Relaxed crystal structures

ZnGaAlSe4 (I-4), relaxed in r2SCAN+rVV10:
{"group": "I-4", "cell": {"a": 5.535, "c": 10.841}, "sites": [["Zn", "2a", 0, 0, 0], ["Ga", "2b", 0, 0, 0.5], ["Al", "2c", 0, 0.5, 0.25], ["Se", "8g", 0.2638, 0.2428, 0.1336]]}

AgZn2GaS4 (Pmn21), relaxed in r2SCAN+rVV10:
{"group": "Pmn2_1", "cell": {"a": 7.77, "b": 6.588, "c": 6.34}, "sites": [["Zn", "4b", 0.2508, 0.333, 0], ["Ag", "2a", 0, 0.8405, 1.0088], ["Ga", "2a", 0, 0.1789, 0.4987], ["S", "4b", 0.2357, 0.3379, 0.3675], ["S", "2a", 0, 0.1972, 0.8584], ["S", "2a", 0, 0.8449, 0.4033]]}

ZnInGaS4 (P21/m), relaxed in r2SCAN+rVV10:
{"group": "P2_1/m", "cell": {"a": 6.532, "b": 3.756, "c": 12.211, "beta": 89.92}, "sites": [["In", "2e", 0.757, 0.25, 0.5013], ["Zn", "2e", 0.076, 0.25, 0.1893], ["Ga", "2e", 0.5904, 0.75, 0.1921], ["S", "2e", 0.0841, 0.25, 0.3828], ["S", "2e", 0.5828, 0.75, 0.3838], ["S", "2e", 0.4203, 0.25, 0.1311], ["S", "2e", 0.9111, 0.75, 0.1253]]}

ZnGa2Se4 (I-42m), relaxed in r2SCAN+rVV10:
{"group": "I-42m", "cell": {"a": 5.433, "c": 11.179}, "sites": [["Zn", "2a", 0, 0, 0], ["Ga", "4d", 0, 0.5, 0.25], ["Se", "8i", 0.2676, 0.2676, 0.1186]]}

ZnGa2Se4 (P21/m), relaxed in r2SCAN+rVV10:
{"group": "P2_1/m", "cell": {"a": 6.658, "b": 3.827, "c": 12.802, "beta": 90.13}, "sites": [["Ga", "2e", 0.7599, 0.25, 0.4995], ["Zn", "2e", 0.0771, 0.25, 0.2008], ["Ga", "2e", 0.591, 0.75, 0.2012], ["Se", "2e", 0.0854, 0.25, 0.3927], ["Se", "2e", 0.5827, 0.75, 0.3934], ["Se", "2e", 0.4176, 0.25, 0.1303], ["Se", "2e", 0.9144, 0.75, 0.1256]]}
